Relaxed structures: InGaS3

In InGaS3, one Ga atom in 6 was replaced by V, Mo or Ru. All runs used one cell of 30 atoms, in which the atoms and the lattice relaxed.

V substituting for Ga in InGaS3 (P61), 1 in 6, spin-polarized, relaxed in r2SCAN:
30
Lattice="6.7877 0.0026 -0.0099 -3.3916 5.888 -0.0029 -0.0264 -0.0242 18.058" pbc="T T T"
In -1.113 1.949 0.006
S -2.388 4.154 0.204
S 0.988 5.71 0.341
Ga 4.421 3.932 2.5
S -0.975 2.149 2.691
In 4.545 0.016 3.01
S 1.996 0.005 3.205
S 2.343 3.713 3.345
Ga -1.188 5.8 5.506
S 4.441 0.229 5.693
In 2.262 3.947 6.012
S 0.996 1.735 6.214
S -2.032 3.89 6.352
Ga 1.19 1.867 8.519
S 2.03 3.965 8.693
In -2.268 3.934 9.017
S -0.991 1.739 9.239
S 2.421 0.18 9.367
V -1.094 1.915 11.555
S 4.344 3.751 11.695
In 2.212 -0.009 12.028
S 1.357 5.833 12.253
S 1.012 2.155 12.399
Ga 4.542 0.044 14.561
S -1.089 5.626 14.717
In 1.108 1.913 15.055
S 2.377 4.123 15.255
S 5.397 1.962 15.387
Ga 2.189 3.995 17.558
S 1.345 1.898 17.738

V substituting for Ga in InGaS3 (P61), 1 in 6, spin-polarized, relaxed in PBEsol:
30
Lattice="6.714 0.0016 -0.0013 -3.3556 5.8164 -0.0046 -0.0035 -0.0161 17.9221" pbc="T T T"
S -2.334 4.151 0.201
S 0.932 5.649 0.329
Ga 4.376 3.893 2.502
S -0.92 2.128 2.667
In 4.493 0.023 2.991
S 1.954 0.057 3.187
S 2.289 3.635 3.318
Ga -1.181 5.737 5.483
S 4.41 0.267 5.66
In 2.228 3.901 5.977
S 0.929 1.718 6.182
S -1.996 3.795 6.289
Ga 1.178 1.846 8.484
S 1.988 3.958 8.644
In -2.239 3.875 8.945
S 5.724 1.675 9.223
S 2.458 0.167 9.28
V -1.066 1.884 11.5
S 4.291 3.676 11.62
In -1.139 5.805 11.91
S 1.403 5.734 12.157
S 1.022 2.162 12.28
Ga 4.521 0.051 14.464
S -1.073 5.531 14.584
In 1.122 1.903 14.932
S 2.429 4.082 15.138
S 5.341 1.998 15.261
Ga 2.195 3.954 17.437
S 1.375 1.844 17.597
In -1.103 1.918 17.917

Mo substituting for Ga in InGaS3 (P61), 1 in 6, spin-polarized, relaxed in r2SCAN:
30
Lattice="6.7981 -0.0113 0.0085 -3.4086 5.925 -0.0414 0.0229 -0.1153 18.0848" pbc="T T T"
In 5.657 1.938 0.02
S 4.386 4.15 0.19
S 0.971 5.721 0.325
Ga 4.398 3.946 2.504
S -1.013 2.168 2.679
In 4.537 0.006 3.042
S 1.982 0.004 3.202
S 2.314 3.735 3.333
Ga -1.228 5.84 5.47
S 4.423 0.218 5.702
In 2.223 3.966 6.016
S 0.982 1.731 6.235
S -2.063 3.912 6.275
Ga 1.239 1.883 8.543
S 2.016 4.005 8.658
In -2.234 3.961 8.931
S -0.933 1.74 9.323
S 2.502 0.212 9.357
Mo -0.989 1.778 11.631
S 4.477 3.635 11.596
In -1.123 5.836 11.937
S 1.44 5.712 12.283
S 1.133 2.129 12.421
Ga 4.566 -0.097 14.635
S -1.085 5.55 14.674
In 1.155 1.795 15.124
S 2.396 4.025 15.287
S 5.445 1.834 15.413
Ga 2.224 3.907 17.592
S 1.374 1.806 17.778

Mo substituting for Ga in InGaS3 (P61), 1 in 6, spin-polarized, relaxed in PBEsol:
30
Lattice="6.7264 -0.0197 0.0178 -3.3802 5.8558 -0.0451 0.0477 -0.1119 17.96" pbc="T T T"
In 5.594 1.922 0.02
S -2.364 4.167 0.177
S 0.907 5.66 0.312
Ga 4.347 3.908 2.506
S -0.965 2.157 2.657
In 4.483 0.013 3.025
S 1.937 0.063 3.183
S 2.252 3.659 3.301
Ga -1.233 5.776 5.443
S 4.388 0.25 5.672
In 2.182 3.917 5.976
S 0.909 1.71 6.202
S -2.039 3.815 6.204
Ga 1.235 1.855 8.501
S 1.969 3.992 8.608
In -2.21 3.893 8.859
S 2.543 0.192 9.262
S -0.926 1.659 9.302
S 4.434 3.541 11.54
Mo -0.949 1.737 11.575
In -1.081 5.766 11.824
S 1.488 5.593 12.207
S 1.144 2.137 12.321
Ga 4.543 -0.101 14.557
S -1.076 5.451 14.555
In 1.173 1.771 15.026
S 2.445 3.977 15.183
S 5.395 1.86 15.299
Ga 2.229 3.862 17.486
S 1.404 1.748 17.661

Ru substituting for Ga in InGaS3 (P61), 1 in 6, relaxed in r2SCAN:
30
Lattice="6.7828 -0.0362 0.0356 -3.4228 5.8842 -0.023 0.0951 -0.0169 17.9222" pbc="T T T"
In -1.025 1.99 0.318
S 4.383 4.07 0.25
S 1.01 5.739 0.317
Ga 4.3 3.932 2.572
S -1.067 2.19 2.856
In 1.029 5.857 3.098
S 1.91 0.04 3.23
S 2.216 3.673 3.354
Ga -1.347 5.777 5.553
S 4.328 0.167 5.74
In 2.126 3.879 6.101
S 0.842 1.682 6.281
S -2.15 3.807 6.272
Ga 1.092 1.836 8.629
S 1.968 3.939 8.702
In 4.469 3.839 9.019
S 2.458 0.126 9.199
S -0.989 1.793 9.527
S 4.305 3.733 11.659
In -0.941 5.751 11.818
Ru -0.978 2.046 11.907
S 1.664 5.753 11.993
S 1.282 2.057 12.118
Ga 4.833 -0.023 14.297
S -1.106 2.114 14.392
S -0.814 5.618 14.589
In 1.408 1.938 14.706
S 2.682 4.147 15.126
Ga 2.304 4.006 17.372
S 1.374 1.92 17.463

Ru substituting for Ga in InGaS3 (P61), 1 in 6, relaxed in PBEsol:
30
Lattice="6.6854 -0.0223 0.0494 -3.362 5.805 -0.0418 0.1306 -0.0529 17.8322" pbc="T T T"
S -2.312 4.079 0.22
In -0.977 1.947 0.336
S 0.973 5.669 0.31
Ga 4.25 3.884 2.587
S -0.995 2.149 2.862
In 4.381 -0.024 3.116
S 1.851 0.082 3.234
S 2.156 3.578 3.332
Ga -1.331 5.702 5.532
S 4.278 0.209 5.727
In 2.082 3.825 6.069
S -2.104 3.702 6.211
S 0.767 1.662 6.271
Ga 1.084 1.81 8.611
S 1.915 3.932 8.662
In 4.409 3.796 8.957
S 2.484 0.108 9.134
S 5.686 1.702 9.546
S 4.23 3.68 11.593
In -0.86 5.639 11.737
Ru -0.957 2.006 11.841
S 1.755 5.626 11.912
S 1.286 2.037 12.018
Ga 1.468 5.746 14.194
S -1.064 2.093 14.259
S -0.761 5.478 14.472
In 1.444 1.902 14.606
S 2.773 4.062 15.056
Ga 2.338 3.912 17.294
S 1.436 1.814 17.35
